Relaxed crystal structures

HfMo2O8 (P-31c), relaxed in r2SCAN:
{"group": "P-31c", "cell": {"a": 10.105, "c": 12.005}, "sites": [["Hf", "2b", 0, 0, 0], ["Hf", "4f", "1/3", "2/3", 0.9791], ["Mo", "12i", 0.328, 0.9874, 0.1471], ["O", "12i", 0.1677, 0.0012, 0.0991], ["O", "12i", 0.4974, 0.1645, 0.1175], ["O", "12i", 0.3364, 0.8355, 0.0774], ["O", "12i", 0.3182, 0.962, 0.2875]]}

ThMo2O8 (P4/nnc), relaxed in r2SCAN:
{"group": "P4/nnc", "origin": 1, "cell": {"a": 6.508, "c": 9.45}, "sites": [["Th", "2a", 0, 0, 0], ["Mo", "4d", 0.5, 0, 0.25], ["O", "16k", 0.2956, 0.0841, 0.1418]]}

ZrMo2O8 (P4/nnc), relaxed in r2SCAN:
{"group": "P4/nnc", "origin": 1, "cell": {"a": 6.083, "c": 8.93}, "sites": [["Zr", "2a", 0, 0, 0], ["Mo", "4d", 0.5, 0, 0.25], ["O", "16k", 0.2865, 0.0988, 0.1341]]}

ThMo2O8 (P21/c), relaxed in r2SCAN:
{"group": "P2_1/n", "cell": {"a": 6.126, "b": 9.889, "c": 12.405, "beta": 97.66}, "sites": [["Th", "4e", 0.3116, 0.2474, 0.1269], ["Mo", "4e", 0.2562, 0.1518, 0.4193], ["Mo", "4e", 0.2097, 0.0184, 0.8451], ["O", "4e", 0.2218, 0.2678, 0.3099], ["O", "4e", 0.2388, 0.9878, 0.3648], ["O", "4e", 0.5178, 0.1766, 0.4937], ["O", "4e", 0.0522, 0.1765, 0.5056], ["O", "4e", 0.2844, 0.0934, 0.9733], ["O", "4e", 0.1318, 0.1418, 0.7459], ["O", "4e", 0.4395, 0.9233, 0.8114], ["O", "4e", 0.989, 0.9054, 0.8533]]}

ThMo2O8 (I4/m), relaxed in r2SCAN:
{"group": "I4/m", "cell": {"a": 6.595, "c": 9.671}, "sites": [["Th", "2a", 0, 0, 0], ["Mo", "4d", 0, 0.5, 0.25], ["O", "16i", 0.2911, 0.0625, 0.1445]]}

ThMo2O8 (I4/m), relaxed in r2SCAN:
{"group": "I4/m", "cell": {"a": 6.526, "c": 28.628}, "sites": [["Th", "2a", 0, 0, 0], ["Th", "4e", 0, 0, 0.3324], ["Mo", "8g", 0, 0.5, 0.0846], ["Mo", "4d", 0, 0.5, 0.25], ["O", "16i", 0.2928, 0.0738, 0.0487], ["O", "16i", 0.5779, 0.2064, 0.1202], ["O", "16i", 0.7955, 0.4173, 0.2143]]}

ThMo2O8 (P4/mcc), relaxed in r2SCAN:
{"group": "P4/mcc", "cell": {"a": 6.535, "c": 19.169}, "sites": [["Th", "2b", 0, 0, 0], ["Th", "2c", 0.5, 0.5, 0.25], ["Mo", "8i", 0, 0.5, 0.1261], ["O", "16n", 0.2927, 0.0733, 0.0727], ["O", "16n", 0.5773, 0.2062, 0.1794]]}

ThMo2O8 (P212121), relaxed in r2SCAN:
{"group": "P2_12_12_1", "cell": {"a": 9.714, "b": 6.157, "c": 12.324}, "sites": [["Th", "4a", 0.2461, 0.3334, 0.3811], ["Mo", "4a", 0.1577, 0.1729, 0.6727], ["Mo", "4a", 0.0191, 0.3173, 0.0961], ["O", "4a", 0.2767, 0.2006, 0.5653], ["O", "4a", 0.9907, 0.2014, 0.6191], ["O", "4a", 0.1769, 0.9224, 0.7393], ["O", "4a", 0.1882, 0.3847, 0.7663], ["O", "4a", 0.0863, 0.3204, 0.2286], ["O", "4a", 0.1485, 0.3703, 1.0006], ["O", "4a", 0.9354, 0.0645, 0.069], ["O", "4a", 0.8929, 0.5234, 0.0886]]}
